Relaxed structures from a DFT study of N on O's site in amorphous In-Ga oxide (In:Ga = 1:1)

They can include metastable forms and reference structures, such as a clean host or a free molecule. Learned potentials proposed many of the starting structures, and made any amorphous part.

A periodic cell (Ga36In36NO107, charge +1), relaxed in r2SCAN:
180
Lattice="13.2311 0 0 0 13.2311 0 0 0 13.2311" pbc="T T T"
Ga 0.805 3.537 0.035
In 3.004 0.79 0.126
O 6.68 3.915 0.107
O 3.123 11.829 0.126
In 11.281 1.076 0.252
O 9.117 5.042 0.316
O 6.937 6.704 0.266
In 4.784 10.655 0.56
O 1.903 4.769 0.85
In 10.957 4.279 0.889
O 12.547 5.527 0.909
O 4.327 8.601 0.852
O 12.76 2.629 1.04
O 4.532 5.785 1.137
O 9.308 11.817 1.056
Ga 0.247 9.149 1.246
O 1.757 7.623 1.335
Ga 7.633 5.157 1.369
O 6.315 11.671 1.442
O 12.321 13.107 1.518
In 5.977 2.494 1.561
O 11.855 10.117 1.699
O 1.976 0.838 1.932
O 9.815 1.369 1.883
Ga 3.384 4.639 1.985
In 5.628 7.434 1.963
In 7.914 10.384 1.982
O 4.04 2.955 2.238
Ga 3.001 8.838 2.258
O 1.558 10.008 2.257
In 0.69 6.064 2.422
O 4.216 0.1 2.535
Ga 9.394 12.909 2.539
In 2.443 11.938 2.636
O 7.176 3.872 2.701
O 4.016 10.466 2.687
Ga 12.127 11.636 2.712
In 0.127 1.246 2.812
O 7.21 6.362 2.789
O 12.909 7.987 2.834
O 10.391 4.098 2.894
Ga 11.087 8.765 2.869
Ga 5.952 12.748 2.909
O 9.339 9.303 2.954
O 6.69 1.24 3.107
O 6.653 8.99 3.138
Ga 3.261 1.594 3.284
O 10.364 6.977 3.306
Ga 10.319 2.352 3.386
O 2.467 5.347 3.4
O 7.939 12.135 3.449
O 4.031 7.851 3.579
O 0.461 12.227 3.55
O 10.704 12.34 3.713
Ga 11.024 5.456 4.04
In 8.458 7.694 3.97
O 1.652 2.289 4.077
Ga 6.685 5.011 4.126
O 12.857 5.361 4.102
O 11.894 1.82 4.205
In 5.127 9.791 4.331
O 11.821 9.864 4.314
O 4.893 5.059 4.604
Ga 3.426 6.364 4.633
Ga 0.078 8.649 4.556
O 5.545 11.961 4.637
O 9.265 1.541 4.665
Ga 7.442 1.79 4.751
O 2.665 12.385 4.789
O 4.242 1.556 4.947
O 1.563 7.221 4.995
O 7.733 6.096 5.238
O 1.24 9.832 5.321
Ga 1.053 11.659 5.372
In 10.983 0.281 5.482
O 6.938 3.452 5.455
In 7.598 11.967 5.501
Ga 4.206 12.992 5.529
O 10.591 4.826 5.706
Ga 0.223 6.047 5.737
Ga 1.563 2.94 5.764
O 9.368 8.466 5.761
In 4.842 3.306 5.916
O 12.341 7.674 5.878
O 7.017 10.011 6.005
In 10.741 10.049 6.034
O 12.712 12.41 6.048
O 6.989 0.634 6.139
O 4.088 9.693 6.114
O 9.586 11.921 6.413
O 2.953 4.041 6.499
O 0.253 4.068 6.456
In 8.623 4.748 6.483
O 3.664 6.837 6.494
In 2.399 8.559 6.557
In 11.5 3.35 6.933
O 1.577 1.485 7.01
Ga 8.116 8.697 7.018
O 11.796 1.312 7.246
O 9.444 3.007 7.288
O 4.42 12.859 7.338
Ga 0.163 0.248 7.423
O 1.494 11.683 7.437
O 0.558 6.461 7.549
In 5.567 9.9 7.508
Ga 3.679 5.465 7.683
Ga 12.683 7.997 7.728
O 12.02 9.878 7.686
O 4.587 2.412 7.934
O 6.649 8.131 7.918
In 6.085 0.709 8.111
O 8.626 5.889 8.189
O 9.073 9.765 8.177
Ga 9.006 11.66 8.246
Ga 2.85 1.907 8.344
O 5.44 5.152 8.25
O 1.176 8.955 8.27
O 7.228 12.052 8.426
In 0.716 4.692 8.587
Ga 0.224 10.793 8.639
O 7.057 2.476 8.82
In 3.07 11.974 8.798
Ga 8.881 2.572 8.938
O 11.917 4.303 8.855
O 11.381 7.575 8.98
O 2.629 5.331 9.146
O 13.05 12.629 9.06
N 4.691 10.641 9.189
In 6.981 6.599 9.3
Ga 5.81 3.722 9.365
O 4.159 9.252 9.42
O 10.391 11.612 9.38
O 1.649 2.902 9.471
O 2.588 0.595 9.616
O 9.404 0.92 9.571
In 10.166 5.985 9.588
In 10.646 9.468 9.584
In 11.356 0.094 10.005
O 5.586 0.281 10.229
O 9.535 3.773 10.169
In 1.629 8.777 10.342
O 12.778 9.741 10.263
O 1.919 10.932 10.311
O 8.78 7.492 10.399
In 6.269 11.564 10.422
O 6.887 4.83 10.631
O 4.755 3.06 10.741
Ga 1.221 1.343 10.767
O 12.583 1.633 10.768
In 11.668 3.546 10.869
In 2.772 4.055 10.902
O 5.998 7.472 11.051
Ga 4.752 8.815 11.134
Ga 8.719 0.443 11.254
O 1.189 6.993 11.299
O 11.045 5.55 11.414
O 8.049 11.975 11.429
Ga 5.704 1.616 11.492
O 0.312 4.341 11.657
O 3.743 5.63 11.71
O 10.492 10.063 11.698
O 7.585 1.786 11.77
O 3.092 8.727 11.836
O 5.627 10.232 11.902
In 8.454 3.747 11.982
O 10.381 13.17 11.97
O 1.366 0.062 12.098
In 7.885 7.967 12.147
Ga 12.257 9.792 12.085
Ga 1.751 11.511 12.077
In 12.706 6.398 12.22
O 2.107 2.489 12.251
In 5.653 5.478 12.307
O 10.508 2.859 12.6
Ga 9.24 11.085 12.599
In 2.723 6.938 12.893
O 0.504 10.482 12.912
O 12.426 8.265 13.109
O 5.022 1.355 13.174
O 8.187 9.629 13.228

A periodic cell (Ga36In36NO107, charge +1), relaxed in HSE06:
180
Lattice="13.2311 0 0 0 13.2311 0 0 0 13.2311" pbc="T T T"
Ga 0.815 3.537 0.02
In 3.004 0.795 0.117
O 6.671 3.91 0.111
O 3.131 11.841 0.125
In 11.277 1.096 0.262
O 9.104 5.02 0.333
O 6.932 6.696 0.276
In 4.789 10.678 0.56
O 4.365 8.628 0.849
In 10.957 4.298 0.894
O 1.886 4.771 0.865
O 12.52 5.565 0.925
O 12.78 2.632 1.037
O 9.294 11.787 1.053
O 4.565 5.77 1.167
Ga 0.244 9.16 1.243
O 1.769 7.612 1.312
Ga 7.615 5.158 1.374
O 6.317 11.657 1.466
O 12.334 13.126 1.501
In 5.965 2.504 1.571
O 11.866 10.117 1.719
O 1.991 0.838 1.924
O 9.808 1.342 1.878
Ga 3.38 4.652 1.984
In 5.622 7.435 1.976
In 7.906 10.366 1.99
O 4.037 2.965 2.244
Ga 3.011 8.834 2.217
O 1.583 10.011 2.203
In 0.691 6.071 2.422
Ga 9.392 12.883 2.531
O 4.216 0.097 2.552
In 2.452 11.937 2.638
O 7.158 3.879 2.7
O 4.01 10.471 2.679
Ga 12.145 11.66 2.679
In 0.145 1.264 2.78
O 7.205 6.368 2.797
O 12.925 7.994 2.834
O 10.416 4.081 2.893
Ga 11.09 8.76 2.875
O 9.326 9.243 2.899
Ga 5.951 12.749 2.917
O 6.694 1.238 3.1
O 6.644 8.992 3.162
Ga 3.264 1.598 3.28
O 10.381 6.969 3.342
Ga 10.32 2.333 3.369
O 2.47 5.367 3.397
O 7.947 12.121 3.46
O 0.477 12.214 3.533
O 4.019 7.854 3.562
O 10.717 12.329 3.692
Ga 11.038 5.436 4.047
In 8.472 7.672 3.974
O 1.656 2.283 4.077
Ga 6.686 5.006 4.133
O 12.868 5.372 4.106
O 11.899 1.787 4.152
In 5.104 9.801 4.311
O 11.795 9.827 4.334
O 4.902 5.068 4.626
Ga 3.432 6.37 4.634
Ga 0.058 8.63 4.571
O 5.543 11.956 4.639
O 9.273 1.539 4.659
Ga 7.449 1.783 4.749
O 2.673 12.364 4.791
O 4.238 1.555 4.942
O 1.554 7.214 5.019
O 7.765 6.066 5.227
O 1.223 9.821 5.314
In 11.006 0.274 5.445
Ga 1.06 11.649 5.361
O 6.932 3.438 5.45
In 7.591 11.967 5.505
Ga 4.205 12.995 5.528
O 10.604 4.809 5.712
Ga 1.568 2.941 5.761
Ga 0.222 6.036 5.755
O 9.332 8.501 5.763
In 4.844 3.296 5.903
O 12.341 7.656 5.899
In 10.727 10.048 6.035
O 12.736 12.416 6.036
O 6.988 0.626 6.131
O 4.078 9.649 6.09
O 7.006 10.046 6.062
O 9.589 11.91 6.402
O 2.966 4.035 6.49
O 0.261 4.063 6.46
In 8.643 4.755 6.496
O 3.644 6.833 6.502
In 2.374 8.551 6.547
O 1.577 1.486 7.004
In 11.503 3.36 6.958
Ga 8.109 8.745 7.04
O 11.801 1.325 7.176
O 9.452 3.03 7.316
O 4.402 12.897 7.34
Ga 0.153 0.27 7.404
O 1.511 11.646 7.441
In 5.52 9.822 7.5
O 0.52 6.435 7.575
Ga 3.682 5.453 7.681
Ga 12.668 7.98 7.744
O 12.013 9.875 7.673
O 4.594 2.414 7.918
O 6.66 8.115 7.925
In 6.085 0.716 8.109
O 8.614 5.861 8.216
O 9.065 9.789 8.212
Ga 9.015 11.684 8.239
Ga 2.867 1.88 8.325
O 5.433 5.157 8.278
O 1.167 8.936 8.268
O 7.261 12.116 8.457
In 0.725 4.673 8.598
Ga 0.215 10.8 8.597
O 7.065 2.473 8.826
In 3.076 11.964 8.799
O 11.941 4.27 8.868
Ga 8.886 2.583 8.958
O 11.345 7.606 8.991
O 13.04 12.636 9.023
O 2.633 5.311 9.145
N 4.714 10.65 9.167
In 6.969 6.592 9.318
Ga 5.833 3.725 9.372
O 4.192 9.291 9.437
O 10.407 11.643 9.364
O 1.679 2.892 9.463
O 2.58 0.581 9.596
O 9.438 0.945 9.592
In 10.134 6.018 9.615
In 10.674 9.521 9.568
In 11.375 0.101 10.023
O 5.591 0.286 10.236
O 9.527 3.779 10.199
In 1.61 8.799 10.341
O 12.783 9.777 10.251
O 1.954 10.927 10.332
O 8.723 7.448 10.426
In 6.276 11.58 10.403
O 12.598 1.647 10.737
O 4.774 3.038 10.726
O 6.866 4.834 10.655
Ga 1.229 1.351 10.752
In 11.659 3.557 10.878
In 2.832 4.012 10.869
O 5.976 7.475 11.07
Ga 4.749 8.833 11.153
Ga 8.738 0.442 11.256
O 1.135 7.017 11.281
O 11.037 5.57 11.402
O 8.058 11.978 11.425
Ga 5.72 1.608 11.503
O 0.269 4.35 11.681
O 10.491 10.075 11.686
O 7.598 1.781 11.775
O 3.721 5.572 11.768
O 3.085 8.677 11.812
O 5.596 10.277 11.888
In 8.444 3.745 11.999
O 10.403 13.202 11.973
O 1.394 0.076 12.083
Ga 12.256 9.81 12.077
Ga 1.758 11.523 12.082
O 2.112 2.502 12.236
In 12.678 6.406 12.231
In 7.854 7.953 12.16
In 5.641 5.484 12.333
O 10.527 2.879 12.619
Ga 9.211 11.057 12.598
In 2.649 6.912 12.84
O 0.488 10.513 12.899
O 12.438 8.287 13.096
O 5.014 1.367 13.177
O 8.156 9.616 13.222

A periodic cell (Ga36In36NO107, net moment 1 μB), relaxed in r2SCAN:
180
Lattice="13.2311 0 0 0 13.2311 0 0 0 13.2311" pbc="T T T"
In 3.061 0.713 0.073
Ga 0.885 3.422 0.073
O 6.718 3.902 0.18
In 11.253 1.072 0.302
O 6.939 6.7 0.297
O 9.138 5.055 0.354
In 4.846 10.568 0.358
O 4.325 8.574 0.839
In 10.998 4.295 0.873
O 12.544 5.57 0.949
O 12.782 2.576 1.047
O 1.887 4.662 0.966
O 9.267 11.797 1.087
O 4.556 5.778 1.192
Ga 0.264 9.152 1.208
O 1.811 7.617 1.335
Ga 7.648 5.146 1.418
O 6.269 11.606 1.414
O 12.277 13.05 1.528
In 6.001 2.483 1.591
O 11.86 10.108 1.638
O 1.983 0.763 1.859
O 9.771 1.328 1.901
Ga 3.407 4.632 2.024
In 5.641 7.428 2.011
In 7.875 10.354 1.993
O 1.56 10.015 2.229
O 4.066 2.949 2.255
Ga 3.015 8.854 2.3
In 0.75 6.033 2.407
O 4.215 0.082 2.534
Ga 9.335 12.876 2.582
O 4.028 10.437 2.705
Ga 12.093 11.584 2.74
In 2.465 11.918 2.658
In 0.122 1.171 2.776
O 7.182 3.862 2.776
O 7.213 6.352 2.84
O 12.911 7.968 2.77
Ga 11.082 8.716 2.776
O 9.323 9.187 2.797
O 10.392 4.075 2.866
Ga 5.941 12.702 2.893
O 6.706 1.195 3.092
Ga 3.263 1.584 3.25
O 6.646 8.986 3.217
Ga 10.293 2.34 3.378
O 10.367 6.963 3.363
O 2.503 5.317 3.466
O 7.885 12.068 3.499
O 4.04 7.842 3.61
O 0.438 12.213 3.56
O 10.654 12.295 3.746
O 1.605 2.206 3.987
O 12.851 5.344 4.04
Ga 11.018 5.413 4.029
In 8.479 7.706 4.028
O 11.87 1.774 4.174
Ga 6.682 5.009 4.195
O 11.804 9.868 4.205
In 5.113 9.823 4.407
Ga 0.041 8.644 4.482
O 5.492 11.989 4.639
O 9.216 1.565 4.66
O 4.884 5.097 4.728
Ga 3.424 6.38 4.695
Ga 7.38 1.819 4.75
O 2.642 12.399 4.799
O 4.236 1.629 4.921
O 1.553 7.209 4.942
O 7.766 6.097 5.28
O 1.184 9.828 5.258
Ga 1.019 11.659 5.377
In 10.904 0.316 5.483
O 6.887 3.469 5.508
Ga 4.186 13.07 5.507
In 7.475 11.968 5.604
Ga 1.408 2.742 5.696
O 10.589 4.781 5.693
Ga 0.192 6.032 5.661
O 9.311 8.754 5.738
O 12.313 7.666 5.795
In 10.819 10.259 5.943
In 4.722 3.403 6.02
O 12.566 12.28 6.044
O 6.928 0.674 6.133
O 3.967 9.687 6.127
O 6.79 10.065 6.168
O 0.186 4.017 6.33
O 9.523 11.957 6.436
In 8.633 4.705 6.499
In 2.284 8.536 6.512
O 3.59 6.833 6.584
O 2.736 3.553 6.716
O 1.417 1.343 6.973
In 11.501 3.342 6.988
Ga 8.069 8.919 7.03
O 11.736 1.268 7.237
O 9.459 2.959 7.298
O 4.356 13.076 7.318
Ga 0.057 0.149 7.419
O 1.437 11.631 7.382
O 0.517 6.443 7.458
Ga 12.609 7.983 7.648
In 5.258 9.38 7.673
O 11.952 9.863 7.656
O 6.759 7.966 7.86
O 4.697 2.561 8.046
In 6.087 0.824 8.136
Ga 2.822 2.065 8.166
O 8.761 5.76 8.246
O 1.087 8.919 8.221
In 0.92 4.634 8.339
Ga 3.96 6.341 8.338
Ga 9.038 11.744 8.3
O 8.885 9.854 8.379
O 5.534 5.362 8.498
O 7.322 12.3 8.466
Ga 0.197 10.736 8.644
In 3.056 12.041 8.685
O 12.07 4.301 8.844
O 7.118 2.563 8.887
O 11.362 7.576 8.932
Ga 8.936 2.593 8.982
O 4.05 8.117 9.076
N 4.828 10.891 9.057
O 13.053 12.569 9.076
O 2.66 5.41 9.195
Ga 5.795 3.76 9.391
In 7.196 6.563 9.363
O 10.45 11.613 9.391
O 2.609 0.683 9.452
O 1.693 2.969 9.462
O 9.473 0.945 9.626
In 10.311 5.924 9.607
In 10.584 9.438 9.594
In 11.404 0.078 10.072
O 9.675 3.76 10.193
In 1.664 8.694 10.242
O 12.764 9.689 10.24
O 1.948 10.868 10.163
O 5.612 0.4 10.268
In 6.336 11.68 10.35
O 8.934 7.484 10.462
Ga 1.323 1.348 10.687
O 12.676 1.619 10.746
O 7.038 4.823 10.741
Ga 4.793 8.728 10.773
O 4.819 3.209 10.876
In 11.811 3.536 10.857
In 2.711 4.164 10.952
O 6.11 7.468 11.016
Ga 8.754 0.473 11.29
O 11.181 5.52 11.442
O 1.304 7.041 11.396
Ga 5.753 1.707 11.54
O 8.066 12.015 11.461
O 5.628 10.176 11.64
O 0.436 4.333 11.732
O 3.215 8.864 11.665
O 10.494 10.069 11.721
O 7.645 1.821 11.83
O 3.789 5.703 11.757
O 1.489 0.004 11.962
In 8.53 3.772 11.994
Ga 1.83 11.44 11.956
O 10.409 13.164 12.008
Ga 12.275 9.781 12.058
O 2.175 2.448 12.237
In 7.907 7.948 12.165
In 5.696 5.413 12.321
In 12.829 6.378 12.271
O 10.573 2.864 12.606
Ga 9.229 11.079 12.62
O 0.566 10.455 12.834
In 2.911 7.152 12.89
O 12.444 8.26 13.09
O 5.066 1.345 13.202
O 8.101 9.657 13.2
O 3.209 11.763 13.226

A periodic cell (Ga36In36NO107, net moment 1 μB), relaxed in HSE06:
180
Lattice="13.2311 0 0 0 13.2311 0 0 0 13.2311" pbc="T T T"
In 3.053 0.71 0.062
Ga 0.887 3.427 0.069
O 6.699 3.886 0.182
In 11.265 1.099 0.298
O 6.91 6.683 0.309
In 4.834 10.557 0.343
O 9.109 5.04 0.359
O 4.324 8.567 0.839
In 10.979 4.329 0.868
O 12.531 5.585 0.95
O 12.799 2.563 1.036
O 1.861 4.636 1.02
O 9.255 11.767 1.069
O 4.587 5.739 1.247
Ga 0.25 9.158 1.219
O 1.812 7.598 1.335
Ga 7.614 5.139 1.418
O 6.255 11.563 1.42
O 12.286 13.066 1.51
In 5.981 2.484 1.6
O 11.862 10.108 1.67
O 1.999 0.744 1.854
O 9.771 1.311 1.881
Ga 3.395 4.627 2.049
In 5.618 7.41 2.031
In 7.872 10.331 1.987
O 1.576 10.018 2.182
O 4.06 2.943 2.274
Ga 3.01 8.844 2.292
In 0.744 6.029 2.412
O 4.214 0.062 2.547
Ga 9.34 12.857 2.55
In 0.14 1.176 2.749
O 4.013 10.425 2.711
Ga 12.109 11.61 2.715
In 2.469 11.908 2.674
O 7.161 3.861 2.771
O 7.204 6.346 2.847
O 12.917 7.978 2.784
Ga 11.077 8.721 2.805
O 9.308 9.155 2.786
O 10.416 4.062 2.859
Ga 5.942 12.691 2.88
O 6.704 1.185 3.081
O 6.633 8.975 3.217
Ga 3.268 1.568 3.252
Ga 10.299 2.322 3.354
O 10.373 6.957 3.382
O 2.496 5.329 3.484
O 7.894 12.057 3.476
O 0.451 12.202 3.547
O 4.026 7.835 3.609
O 10.663 12.294 3.712
O 1.611 2.181 3.993
Ga 11.023 5.401 4.03
In 8.476 7.678 4.019
O 11.876 1.746 4.124
O 12.852 5.364 4.052
Ga 6.676 4.99 4.202
O 11.777 9.843 4.243
In 5.107 9.819 4.39
Ga 0.027 8.638 4.506
O 9.228 1.56 4.645
O 5.504 11.972 4.626
Ga 7.391 1.802 4.744
Ga 3.423 6.378 4.71
O 4.886 5.093 4.751
O 2.653 12.385 4.804
O 4.245 1.61 4.917
O 1.542 7.212 4.974
O 1.187 9.828 5.245
O 7.773 6.07 5.272
In 10.93 0.298 5.44
Ga 1.03 11.658 5.38
O 6.882 3.445 5.496
Ga 4.202 13.057 5.501
In 7.49 11.955 5.568
Ga 1.413 2.74 5.695
O 10.598 4.776 5.694
Ga 0.188 6.034 5.681
O 9.274 8.717 5.739
O 12.313 7.669 5.828
In 4.729 3.378 6.003
In 10.78 10.189 5.968
O 12.61 12.317 6.033
O 6.951 0.646 6.124
O 3.993 9.65 6.114
O 6.803 10.084 6.195
O 0.198 4.014 6.337
O 9.532 11.931 6.407
In 8.655 4.73 6.511
In 2.287 8.551 6.503
O 3.569 6.833 6.594
O 2.756 3.531 6.704
O 1.417 1.351 6.978
In 11.503 3.354 7
Ga 8.06 8.922 7.048
O 11.723 1.287 7.176
O 9.463 3.003 7.326
O 4.381 13.068 7.309
Ga 0.038 0.192 7.405
O 1.471 11.601 7.386
O 0.474 6.418 7.486
Ga 12.612 7.974 7.677
In 5.26 9.396 7.675
O 11.969 9.877 7.653
O 6.76 7.998 7.909
O 4.711 2.554 8.03
In 6.101 0.82 8.13
Ga 2.834 2.074 8.157
O 1.093 8.901 8.215
O 8.746 5.772 8.261
Ga 3.947 6.348 8.343
O 8.944 9.863 8.348
Ga 9.042 11.754 8.272
In 0.914 4.628 8.356
O 5.516 5.367 8.525
O 7.345 12.319 8.501
Ga 0.227 10.761 8.625
In 3.068 12.059 8.68
O 7.117 2.56 8.893
O 12.088 4.266 8.85
O 11.334 7.612 8.95
Ga 8.934 2.624 9.002
N 4.838 10.911 9.049
O 13.043 12.591 9.044
O 4.061 8.13 9.072
O 2.651 5.42 9.209
O 2.609 0.692 9.437
Ga 5.789 3.75 9.39
In 7.167 6.549 9.381
O 10.45 11.663 9.37
O 1.718 2.978 9.458
O 9.497 0.99 9.646
In 10.267 5.975 9.645
In 10.648 9.519 9.56
In 11.415 0.106 10.073
O 9.661 3.795 10.218
In 1.662 8.721 10.233
O 12.783 9.721 10.229
O 1.954 10.882 10.152
O 5.62 0.403 10.271
In 6.339 11.695 10.358
O 8.861 7.415 10.504
Ga 1.329 1.364 10.678
O 12.687 1.646 10.719
O 7.003 4.81 10.76
Ga 4.794 8.734 10.765
O 4.807 3.196 10.863
In 11.809 3.561 10.861
In 2.722 4.156 10.949
O 6.073 7.451 11.037
Ga 8.771 0.478 11.289
O 11.207 5.549 11.424
O 1.283 7.089 11.397
Ga 5.753 1.707 11.544
O 8.079 12.02 11.461
O 3.215 8.872 11.646
O 5.628 10.181 11.628
O 0.438 4.349 11.742
O 10.51 10.091 11.693
O 7.647 1.818 11.829
O 3.75 5.666 11.845
O 1.503 0.018 11.946
Ga 1.827 11.454 11.945
In 8.508 3.77 11.999
Ga 12.284 9.791 12.049
O 10.434 13.208 12.001
O 2.172 2.456 12.233
In 7.859 7.921 12.182
In 5.673 5.399 12.341
In 12.835 6.39 12.281
O 10.593 2.897 12.615
Ga 9.212 11.046 12.607
O 0.556 10.483 12.822
In 2.883 7.189 12.867
O 12.456 8.279 13.086
O 5.05 1.353 13.203
O 8.108 9.625 13.195
O 3.231 11.769 13.179

A periodic cell (Ga36In36NO107, charge -1), relaxed in r2SCAN:
180
Lattice="13.2311 0 0 0 13.2311 0 0 0 13.2311" pbc="T T T"
In 3.057 0.66 0.053
Ga 0.877 3.387 0.066
O 8.377 9.612 0.072
O 6.708 3.921 0.16
O 6.851 6.779 0.234
In 11.281 1.09 0.293
O 9.115 5.066 0.331
In 4.877 10.555 0.463
In 10.973 4.319 0.847
O 4.293 8.533 0.83
O 12.533 5.577 0.918
O 12.773 2.558 1.048
O 1.85 4.575 1.037
O 9.314 11.853 1.102
Ga 0.25 9.143 1.199
O 4.662 5.653 1.304
O 1.805 7.585 1.292
Ga 7.629 5.185 1.384
O 6.322 11.611 1.457
O 12.285 13.044 1.532
In 5.997 2.51 1.591
O 11.854 10.105 1.647
O 2 0.708 1.852
O 9.809 1.365 1.904
Ga 3.393 4.589 2.044
In 5.624 7.4 2.014
In 7.949 10.378 2.004
O 1.564 9.993 2.221
O 4.07 2.911 2.292
Ga 2.993 8.81 2.295
In 0.736 6.015 2.387
O 4.235 0.042 2.547
Ga 9.379 12.917 2.595
O 7.208 3.878 2.745
O 4.037 10.403 2.676
In 2.468 11.89 2.689
In 0.142 1.151 2.773
O 7.251 6.373 2.81
O 12.914 7.968 2.767
Ga 11.089 8.74 2.807
Ga 12.122 11.577 2.751
O 10.4 4.096 2.853
Ga 5.983 12.724 2.911
O 9.363 9.33 3.018
O 6.703 1.229 3.109
O 6.652 8.984 3.191
Ga 3.289 1.534 3.267
O 10.34 6.994 3.33
Ga 10.33 2.366 3.388
O 2.471 5.292 3.472
O 7.923 12.123 3.508
O 4.026 7.82 3.599
O 0.466 12.201 3.573
O 10.691 12.307 3.75
O 1.632 2.17 3.982
Ga 10.994 5.446 4.014
O 12.821 5.365 4.03
In 8.463 7.731 4.046
O 11.901 1.783 4.178
Ga 6.696 4.998 4.167
O 11.86 9.886 4.22
In 5.135 9.815 4.393
Ga 0.084 8.633 4.49
O 5.52 11.971 4.632
O 9.249 1.574 4.662
O 4.893 5.059 4.675
Ga 3.419 6.336 4.663
Ga 7.413 1.829 4.764
O 2.679 12.374 4.813
O 1.508 7.213 4.933
O 4.239 1.588 4.962
O 1.254 9.815 5.239
O 7.747 6.106 5.261
Ga 1.07 11.634 5.427
In 10.953 0.294 5.479
O 6.902 3.478 5.503
Ga 4.218 13.03 5.541
In 7.501 11.977 5.593
Ga 1.432 2.737 5.681
O 10.572 4.804 5.681
Ga 0.161 6.035 5.662
O 12.284 7.686 5.792
O 9.301 8.674 5.818
In 10.795 10.181 5.926
In 4.733 3.397 6.015
O 6.953 0.678 6.139
O 4.008 9.652 6.11
O 12.64 12.304 6.053
O 6.818 10.091 6.188
O 0.183 3.993 6.283
O 9.542 11.93 6.407
In 8.629 4.768 6.528
O 3.521 6.712 6.506
In 2.329 8.499 6.522
O 2.744 3.56 6.715
O 1.448 1.338 6.962
In 11.49 3.332 6.959
Ga 8.045 8.909 7.086
O 11.737 1.261 7.229
O 9.441 3.01 7.316
O 4.469 12.897 7.339
Ga 0.085 0.165 7.428
O 1.522 11.611 7.408
O 0.417 6.389 7.477
Ga 12.552 7.974 7.653
In 5.258 9.502 7.706
O 11.927 9.895 7.651
O 6.668 7.983 7.832
O 4.694 2.491 8.014
O 1.012 8.897 8.124
In 6.107 0.809 8.153
Ga 2.833 2.02 8.174
In 0.915 4.563 8.308
O 8.659 5.821 8.278
Ga 3.866 6.303 8.283
Ga 9.038 11.752 8.26
O 8.862 9.873 8.422
O 5.449 5.33 8.456
O 7.351 12.33 8.499
Ga 0.274 10.753 8.667
O 12.13 4.138 8.822
In 3.195 11.943 8.759
O 7.099 2.576 8.915
O 11.252 7.612 8.922
O 3.717 8.087 8.867
Ga 8.921 2.664 9.004
O 13.081 12.602 9.083
O 2.614 5.359 9.211
O 10.454 11.705 9.338
O 2.65 0.613 9.431
Ga 5.766 3.768 9.411
In 7.039 6.602 9.372
N 4.843 10.603 9.41
O 1.707 2.896 9.466
In 10.655 9.56 9.549
O 9.51 1.053 9.684
In 10.104 6.088 9.749
In 1.831 8.598 10.028
In 11.423 0.126 10.07
O 1.891 10.828 10.076
O 9.616 3.872 10.206
O 12.778 9.682 10.184
O 5.617 0.348 10.289
In 6.401 11.639 10.388
O 8.674 7.503 10.537
Ga 1.334 1.277 10.668
O 6.917 4.847 10.739
Ga 4.766 9.115 10.653
O 12.694 1.622 10.817
In 11.796 3.564 10.83
O 4.765 3.158 10.852
O 5.824 7.575 10.87
In 2.677 4.122 10.963
Ga 8.771 0.493 11.306
O 1.319 7.115 11.339
O 11.223 5.566 11.396
Ga 5.732 1.68 11.538
O 8.122 12.017 11.483
O 3.203 9.046 11.613
O 0.452 4.34 11.735
O 10.596 10.174 11.667
O 7.625 1.823 11.835
O 3.677 5.63 11.916
O 5.935 10.061 11.905
Ga 1.895 11.333 11.909
O 1.536 13.145 11.915
In 8.471 3.793 11.99
Ga 12.352 9.762 11.997
O 10.427 13.174 12.018
In 7.502 8.256 12.088
O 2.149 2.393 12.244
In 12.876 6.389 12.247
In 5.623 5.433 12.359
O 10.571 2.886 12.578
Ga 9.339 11.108 12.642
In 2.904 7.313 12.778
O 0.599 10.445 12.842
O 12.457 8.26 13.067
O 3.292 11.728 13.142
O 5.056 1.35 13.212
